Relaxed structures from a DFT study of Au on Si's site next to interstitial C in Si (Fd-3m)

They can include metastable forms, forms that only their symmetry keeps from distorting, and reference structures, such as a clean host or a free molecule. Many lattices were held, and may come from another functional. Learned potentials proposed many of the starting structures, and made any amorphous part.

A supercell with the defect (1 Au, 1 C and 215 Si atoms, charge -2, net moment 1 μB), relaxed in HSE06:
217
Lattice="16.3327 0 0 0 0 16.3327 0 -16.3327 0" pbc="T T T"
Si 0.679 -15.659 0.684
Si 6.14 -15.657 0.688
Si 11.561 -15.654 0.669
Si 3.41 -12.928 0.684
Si 8.886 -12.921 0.7
Si 14.288 -12.931 0.676
Si 0.682 -10.203 0.675
Si 6.137 -10.171 0.704
Si 11.572 -10.206 0.674
Si 3.406 -7.481 0.669
Si 8.847 -7.479 0.685
Si 14.291 -7.488 0.674
Si 0.673 -4.8 0.694
Si 6.126 -4.765 0.672
Si 11.563 -4.763 0.684
Si 3.408 -2.056 0.687
Si 14.259 -2.054 0.696
Si 8.848 -2.042 0.673
Si 4.775 -14.29 2.038
Si 10.226 -14.291 2.047
Si 15.645 -14.292 2.034
Si 2.043 -11.562 2.033
Si 7.507 -11.555 2.038
Si 12.927 -11.569 2.038
Si 4.773 -8.804 2.043
Si 10.209 -8.845 2.041
Si 15.652 -8.843 2.038
Si 2.041 -6.145 2.041
Si 7.483 -6.117 2.047
Si 12.928 -6.126 2.04
Si 4.769 -3.414 2.046
Si 10.2 -3.4 2.047
Si 15.639 -3.424 2.033
Si 2.041 -0.691 2.038
Si 7.497 -0.685 2.047
Si 12.889 -0.692 2.035
Si 3.404 -15.654 3.389
Si 8.864 -15.651 3.399
Si 14.249 -15.654 3.362
Si 0.675 -12.924 3.387
Si 6.143 -12.92 3.384
Si 11.563 -12.924 3.405
Si 3.405 -10.171 3.366
Si 8.85 -10.197 3.416
Si 14.286 -10.203 3.393
Si 0.676 -7.48 3.403
Si 6.123 -7.46 3.428
Si 11.565 -7.482 3.405
Si 3.401 -4.784 3.393
Si 8.837 -4.755 3.413
Si 14.28 -4.768 3.413
Si 0.668 -2.061 3.38
Si 6.131 -2.048 3.402
Si 11.546 -2.04 3.423
Si 2.037 -14.287 4.735
Si 7.504 -14.287 4.744
Si 12.906 -14.298 4.747
Si 15.646 -11.563 4.748
Si 4.782 -11.518 4.696
Si 2.047 -8.826 4.746
Si 2.034 -3.428 4.736
Si 4.765 -0.683 4.748
Si 15.594 -0.701 4.689
Si 10.207 -11.565 4.776
Si 7.487 -8.833 4.777
Si 12.927 -8.846 4.765
Si 4.763 -6.104 4.796
Si 10.202 -6.12 4.767
Si 15.647 -6.125 4.774
Si 7.48 -3.396 4.787
Si 12.915 -3.405 4.774
Si 10.191 -0.681 4.793
Si 0.605 -15.672 6.012
Si 3.423 -12.864 6.021
Si 6.156 -15.658 6.087
Si 11.566 -15.652 6.141
Si 8.845 -12.931 6.134
Si 14.254 -12.923 6.083
Si 0.673 -10.174 6.085
Si 6.126 -10.207 6.126
Si 11.568 -10.201 6.135
Si 3.402 -7.486 6.139
Si 8.841 -7.468 6.139
Si 14.283 -7.487 6.134
Si 0.68 -4.765 6.131
Si 11.55 -4.759 6.138
Si 3.406 -2.081 6.077
Si 14.287 -2.045 6.124
Si 6.103 -4.725 6.168
Si 8.812 -2.021 6.164
Si 4.805 -14.212 7.33
Si 1.95 -0.733 7.308
Si 15.605 -14.307 7.391
Si 2.058 -11.526 7.394
Si 10.197 -14.298 7.503
Si 7.472 -11.581 7.5
Si 12.932 -11.572 7.486
Si 4.764 -8.858 7.5
Si 15.654 -8.85 7.485
Si 10.202 -8.839 7.491
Si 2.047 -6.117 7.5
Si 7.475 -6.103 7.5
Si 12.92 -6.121 7.489
Si 10.186 -3.393 7.499
Si 15.661 -3.393 7.496
Si 4.77 -3.33 7.542
Si 7.416 -0.692 7.542
Si 12.939 -0.681 7.499
Si 3.194 -15.468 8.398
Si 0.767 -13.021 8.646
Si 14.321 -15.65 8.847
Si 3.399 -10.239 8.849
Si 8.845 -10.211 8.848
Si 14.291 -4.764 8.846
Si 0.716 -2.04 8.845
Si 8.814 -15.647 8.86
Si 6.119 -12.969 8.854
Si 11.573 -12.934 8.852
Si 14.347 -10.265 8.852
Si 0.683 -7.492 8.851
Si 6.121 -7.482 8.855
Si 11.566 -7.484 8.856
Si 3.396 -4.736 8.856
Si 8.783 -4.7 8.874
Si 11.563 -2.038 8.855
Si 5.885 -1.802 8.976
C 1.998 -14.252 9.132
Si 12.946 -14.299 10.205
Si 15.765 -11.682 10.163
Si 4.753 -11.619 10.221
Si 10.223 -11.557 10.212
Si 2.049 -8.861 10.205
Si 7.483 -8.851 10.212
Si 12.957 -8.873 10.194
Si 4.762 -6.109 10.209
Si 10.182 -6.098 10.202
Si 15.64 -6.139 10.21
Si 12.936 -3.398 10.211
Si 7.365 -3.281 10.18
Si 10.192 -0.678 10.211
Si 15.707 -0.668 10.215
Au 4.352 -0.255 10.202
Si 7.483 -14.294 10.261
Si 2.046 -3.4 10.253
Si 2.614 -14.845 10.741
Si 11.572 -15.656 11.564
Si 6.097 -15.63 11.588
Si 14.342 -12.962 11.555
Si 8.864 -12.916 11.562
Si 0.712 -10.259 11.555
Si 6.12 -10.23 11.563
Si 11.593 -10.21 11.564
Si 3.407 -7.487 11.563
Si 8.847 -7.482 11.567
Si 14.294 -7.509 11.563
Si 0.667 -4.778 11.558
Si 11.566 -4.762 11.567
Si 6.112 -4.729 11.569
Si 3.39 -2.015 11.575
Si 8.812 -2.028 11.57
Si 14.317 -2.034 11.56
Si 0.718 -15.79 11.742
Si 3.548 -12.956 11.756
Si 10.212 -14.29 12.926
Si 7.499 -11.57 12.94
Si 12.964 -11.587 12.907
Si 4.768 -8.854 12.923
Si 15.671 -8.879 12.907
Si 10.222 -8.844 12.921
Si 2.042 -6.125 12.923
Si 7.48 -6.11 12.914
Si 12.929 -6.137 12.92
Si 4.725 -3.386 12.92
Si 10.193 -3.396 12.914
Si 15.657 -3.413 12.938
Si 12.94 -0.684 12.922
Si 7.471 -0.639 12.924
Si 15.682 -14.315 12.955
Si 2.065 -11.593 12.959
Si 4.922 -14.28 13.084
Si 2.041 -0.835 13.069
Si 3.424 -15.672 14.301
Si 8.852 -15.654 14.291
Si 14.295 -15.664 14.301
Si 0.694 -12.942 14.314
Si 11.587 -12.934 14.275
Si 3.415 -10.208 14.303
Si 8.858 -10.2 14.284
Si 14.301 -10.217 14.281
Si 0.687 -7.501 14.272
Si 6.128 -7.481 14.279
Si 11.57 -7.485 14.291
Si 3.406 -4.767 14.289
Si 8.845 -4.761 14.287
Si 14.285 -4.774 14.281
Si 6.122 -2.038 14.271
Si 11.566 -2.044 14.278
Si 6.197 -12.885 14.407
Si 0.644 -2.108 14.396
Si 12.932 -14.297 15.649
Si 10.224 -11.568 15.638
Si 12.936 -8.852 15.643
Si 2.048 -8.846 15.648
Si 7.494 -8.836 15.645
Si 4.762 -6.126 15.644
Si 15.652 -6.14 15.635
Si 7.479 -3.395 15.64
Si 12.921 -3.411 15.642
Si 10.209 -0.68 15.643
Si 2.061 -14.311 15.658
Si 7.539 -14.29 15.7
Si 15.655 -11.571 15.654
Si 4.78 -11.535 15.696
Si 10.206 -6.122 15.651
Si 2.043 -3.452 15.694
Si 4.777 -0.693 15.666
Si 15.625 -0.697 15.69
